Relaxed surfaces of ScPt2Sn (P63/mmc)

Miller indices refer to the conventional cell with roughly a = 4.5 Å, c = 8.6 Å. A slab's termination, or an adsorbate's site, needn't be the most stable one. Unless it was free, the lattice is the bulk crystal's, which may come from another functional.

A (10-12) slab (12 Pt, 6 Sc and 6 Sn atoms), relaxed in RPBE:
24
Lattice="4.5167 0 0 0 11.7867 0 0 0 23.5871" pbc="T T F"
Pt 2.258 3.041 7.802
Sn 0 6.477 8.617
Pt 2.258 7.99 8.632
Sn 2.258 0.641 8.702
Sc 0 9.673 8.714
Sc 0 3.155 9.406
Pt 2.258 5.197 9.374
Pt 0 0.39 10.217
Pt 2.258 10.166 10.279
Pt 0 5.525 11.348
Sc 2.258 7.356 11.332
Sn 2.258 3.998 11.794
Sn 0 9.892 11.794
Pt 0 2.471 12.239
Sc 2.258 0.64 12.255
Pt 2.258 9.617 13.308
Pt 0 7.606 13.37
Pt 2.258 2.799 14.213
Sc 0 4.842 14.181
Sn 2.258 7.356 14.885
Sc 0 10.11 14.873
Pt 2.258 0.006 14.955
Sn 0 1.519 14.97
Pt 2.258 4.955 15.785

A (10-12) slab with C added as an adsorbate (1 C, 24 Pt, 12 Sc and 12 Sn atoms), relaxed in RPBE with the first 30 atoms held:
49
Lattice="9.0333 0 0 0 11.7867 0 0 0 23.5871" pbc="T T F"
Pt 2.258 3.041 6.552
Pt 6.775 3.041 6.552
Sn 0 6.477 7.367
Sn 4.517 6.477 7.367
Pt 2.258 7.99 7.382
Pt 6.775 7.99 7.382
Sn 2.258 0.641 7.452
Sn 6.775 0.641 7.452
Sc 0 9.673 7.464
Sc 4.517 9.673 7.464
Pt 2.258 5.197 8.124
Pt 6.775 5.197 8.124
Sc 0 3.155 8.156
Sc 4.517 3.155 8.156
Pt 0 0.39 8.967
Pt 4.517 0.39 8.967
Pt 2.258 10.166 9.029
Pt 6.775 10.166 9.029
Pt 0 5.525 10.098
Pt 4.517 5.525 10.098
Sc 2.258 7.356 10.082
Sc 6.775 7.356 10.082
Sn 2.258 3.998 10.544
Sn 6.775 3.998 10.544
Sn 0 9.892 10.544
Sn 4.517 9.892 10.544
Sc 2.258 0.64 11.005
Sc 6.775 0.64 11.005
Pt 0 2.471 10.989
Pt 4.517 2.471 10.989
Pt 2.258 9.659 11.916
Pt 0.007 7.573 12.124
Pt 4.509 7.573 12.124
Pt 6.775 9.584 12.05
Sc 0.019 4.831 12.928
Sc 4.497 4.832 12.928
Pt 2.258 2.742 12.965
Pt 6.775 2.783 12.956
Sn 4.527 1.445 13.693
Sn 9.023 1.445 13.694
Sn 2.258 7.419 13.716
Sn 6.774 7.369 13.67
Sc 0.051 9.9 13.75
Sc 4.466 9.9 13.75
Pt 6.775 11.753 13.701
Pt 2.258 0.008 13.793
C 2.259 9.74 14.117
Pt 2.258 4.935 14.513
Pt 6.773 4.949 14.516

A (10-12) slab with C added as an adsorbate (1 C, 24 Pt, 12 Sc and 12 Sn atoms), relaxed in RPBE with the first 30 atoms held:
49
Lattice="9.0333 0 0 0 11.7867 0 0 0 23.5871" pbc="T T F"
Pt 2.258 3.041 6.552
Pt 6.775 3.041 6.552
Sn 0 6.477 7.367
Sn 4.517 6.477 7.367
Pt 2.258 7.99 7.382
Pt 6.775 7.99 7.382
Sn 2.258 0.641 7.452
Sn 6.775 0.641 7.452
Sc 0 9.673 7.464
Sc 4.517 9.673 7.464
Pt 2.258 5.197 8.124
Pt 6.775 5.197 8.124
Sc 0 3.155 8.156
Sc 4.517 3.155 8.156
Pt 0 0.39 8.967
Pt 4.517 0.39 8.967
Pt 2.258 10.166 9.029
Pt 6.775 10.166 9.029
Pt 0 5.525 10.098
Pt 4.517 5.525 10.098
Sc 2.258 7.356 10.082
Sc 6.775 7.356 10.082
Sn 2.258 3.998 10.544
Sn 6.775 3.998 10.544
Sn 0 9.892 10.544
Sn 4.517 9.892 10.544
Sc 2.258 0.64 11.005
Sc 6.775 0.64 11.005
Pt 0 2.471 10.989
Pt 4.517 2.471 10.989
Pt 4.517 7.609 12.107
Pt 2.254 9.589 12.108
Pt 6.779 9.589 12.108
Pt 0 7.561 12.157
Sc 0 4.77 12.798
Sc 4.517 4.823 12.773
Pt 2.205 2.993 13.072
Pt 6.828 2.993 13.072
Sn 2.27 7.216 13.58
Sn 6.763 7.216 13.58
Sc 0 10.162 13.61
Sc 4.517 10.168 13.601
Pt 2.251 0.077 13.658
Pt 6.783 0.077 13.658
Sn 4.517 1.573 13.65
Sn 0 1.592 13.775
Pt 2.839 4.933 14.864
Pt 6.194 4.933 14.864
C 4.517 5.116 15.632

A (10-12) slab with CH3 added as an adsorbate (1 C, 3 H, 24 Pt, 12 Sc and 12 Sn atoms), relaxed in RPBE with the first 30 atoms held:
52
Lattice="9.0333 0 0 0 11.7867 0 0 0 23.5871" pbc="T T F"
Pt 2.258 3.041 6.552
Pt 6.775 3.041 6.552
Sn 0 6.477 7.367
Sn 4.517 6.477 7.367
Pt 2.258 7.99 7.382
Pt 6.775 7.99 7.382
Sn 2.258 0.641 7.452
Sn 6.775 0.641 7.452
Sc 0 9.673 7.464
Sc 4.517 9.673 7.464
Pt 2.258 5.197 8.124
Pt 6.775 5.197 8.124
Sc 0 3.155 8.156
Sc 4.517 3.155 8.156
Pt 0 0.39 8.967
Pt 4.517 0.39 8.967
Pt 2.258 10.166 9.029
Pt 6.775 10.166 9.029
Pt 0 5.525 10.098
Pt 4.517 5.525 10.098
Sc 2.258 7.356 10.082
Sc 6.775 7.356 10.082
Sn 2.258 3.998 10.544
Sn 6.775 3.998 10.544
Sn 0 9.892 10.544
Sn 4.517 9.892 10.544
Sc 2.258 0.64 11.005
Sc 6.775 0.64 11.005
Pt 0 2.471 10.989
Pt 4.517 2.471 10.989
Pt 4.544 7.602 12.121
Pt 9.004 7.601 12.121
Pt 2.258 9.619 12.081
Pt 6.775 9.609 12.059
Pt 6.775 2.811 12.962
Pt 2.256 2.909 13.006
Sc 4.535 4.81 12.958
Sc 9.016 4.808 12.955
Sn 2.258 7.198 13.445
Sc 4.535 10.124 13.615
Sc 9.015 10.124 13.615
Pt 2.258 0.045 13.672
Pt 6.775 0.025 13.692
Sn 0.013 1.538 13.705
Sn 4.503 1.538 13.703
Sn 6.774 7.353 13.673
Pt 6.777 4.949 14.575
Pt 2.269 4.977 14.719
C 2.282 5.656 16.698
H 2.397 6.735 16.862
H 1.331 5.326 17.147
H 3.118 5.131 17.19

A (10-12) slab with CH3 added as an adsorbate (1 C, 3 H, 24 Pt, 12 Sc and 12 Sn atoms), relaxed in RPBE with the first 30 atoms held:
52
Lattice="9.0333 0 0 0 11.7867 0 0 0 23.5871" pbc="T T F"
Pt 2.258 3.041 6.552
Pt 6.775 3.041 6.552
Sn 0 6.477 7.367
Sn 4.517 6.477 7.367
Pt 2.258 7.99 7.382
Pt 6.775 7.99 7.382
Sn 2.258 0.641 7.452
Sn 6.775 0.641 7.452
Sc 0 9.673 7.464
Sc 4.517 9.673 7.464
Pt 2.258 5.197 8.124
Pt 6.775 5.197 8.124
Sc 0 3.155 8.156
Sc 4.517 3.155 8.156
Pt 0 0.39 8.967
Pt 4.517 0.39 8.967
Pt 2.258 10.166 9.029
Pt 6.775 10.166 9.029
Pt 0 5.525 10.098
Pt 4.517 5.525 10.098
Sc 2.258 7.356 10.082
Sc 6.775 7.356 10.082
Sn 2.258 3.998 10.544
Sn 6.775 3.998 10.544
Sn 0 9.892 10.544
Sn 4.517 9.892 10.544
Sc 2.258 0.64 11.005
Sc 6.775 0.64 11.005
Pt 0 2.471 10.989
Pt 4.517 2.471 10.989
Pt 4.509 7.594 12.114
Pt 9.03 7.597 12.072
Pt 2.26 9.608 12.069
Pt 6.773 9.607 12.071
Sc 4.513 4.805 12.938
Sc 9.032 4.79 12.929
Pt 2.256 2.804 12.956
Pt 6.78 2.803 12.956
Sn 2.237 7.283 13.537
Sn 6.783 7.279 13.528
Sc 4.517 10.101 13.621
Pt 2.288 0.022 13.663
Pt 6.748 0.02 13.665
Sn 0.001 1.485 13.68
Sn 4.518 1.539 13.733
Sc 0.005 10.023 13.894
Pt 2.263 4.942 14.558
Pt 6.761 4.942 14.558
C 0.026 9.392 16.019
H 8.472 8.498 16.288
H 1.047 9.234 16.412
H 8.633 10.244 16.586

A (10-12) slab with CH3 added as an adsorbate (1 C, 3 H, 24 Pt, 12 Sc and 12 Sn atoms), relaxed in RPBE with the first 30 atoms held:
52
Lattice="9.0333 0 0 0 11.7867 0 0 0 23.5871" pbc="T T F"
Pt 2.258 3.041 6.552
Pt 6.775 3.041 6.552
Sn 0 6.477 7.367
Sn 4.517 6.477 7.367
Pt 2.258 7.99 7.382
Pt 6.775 7.99 7.382
Sn 2.258 0.641 7.452
Sn 6.775 0.641 7.452
Sc 0 9.673 7.464
Sc 4.517 9.673 7.464
Pt 2.258 5.197 8.124
Pt 6.775 5.197 8.124
Sc 0 3.155 8.156
Sc 4.517 3.155 8.156
Pt 0 0.39 8.967
Pt 4.517 0.39 8.967
Pt 2.258 10.166 9.029
Pt 6.775 10.166 9.029
Pt 0 5.525 10.098
Pt 4.517 5.525 10.098
Sc 2.258 7.356 10.082
Sc 6.775 7.356 10.082
Sn 2.258 3.998 10.544
Sn 6.775 3.998 10.544
Sn 0 9.892 10.544
Sn 4.517 9.892 10.544
Sc 2.258 0.64 11.005
Sc 6.775 0.64 11.005
Pt 0 2.471 10.989
Pt 4.517 2.471 10.989
Pt 0.008 7.604 12.11
Pt 4.542 7.596 12.119
Pt 6.779 9.586 12.058
Pt 2.26 9.652 12.061
Pt 2.236 2.684 12.929
Sc 0.008 4.789 12.912
Sc 4.544 4.791 12.927
Pt 6.706 2.777 12.964
Sn 2.275 7.251 13.514
Sn 6.798 7.331 13.628
Sc 4.506 10.076 13.633
Sn 4.458 1.423 13.713
Sn 9.015 1.502 13.688
Sc 0.026 10.063 13.721
Pt 6.77 11.782 13.677
Pt 2.237 11.678 14.066
Pt 2.284 4.882 14.493
Pt 6.824 4.933 14.53
H 1.366 9.421 15.652
C 1.306 10.533 15.709
H 0.257 10.808 15.972
H 1.887 10.803 16.601
